Relaxed structures from a DFT study of the gas-phase protolysis Mo(CH2CHCH2)Cp(CO)2 + N2H4 → Mo(NH2NH)Cp(CO)2 + CH3CHCH2

They can include metastable forms and fragments. Learned potentials proposed many of the starting structures.

A free molecule (7 C, 8 H, 1 Mo, 2 N and 2 O atoms, singlet), relaxed in ωB97X-D3(BJ):
20
pbc="F F F"
Mo -0.06 -0.153 0.381
C 1.329 -0.967 -1.244
H 1.899 -1.884 -1.103
C 0.028 -0.86 -1.826
H -0.579 -1.687 -2.193
C -0.311 0.524 -1.897
H -1.238 0.936 -2.297
C 0.766 1.269 -1.361
H 0.791 2.35 -1.23
C 1.774 0.358 -0.94
H 2.736 0.627 -0.505
C 1.039 -0.485 1.952
O 1.723 -0.701 2.86
C -0.706 -1.902 0.987
O -1.059 -2.937 1.361
N -0.757 1.583 1.341
H -0.635 1.614 2.348
N -1.87 0.759 1.068
H -2.349 0.36 1.866
H -2.524 1.196 0.43
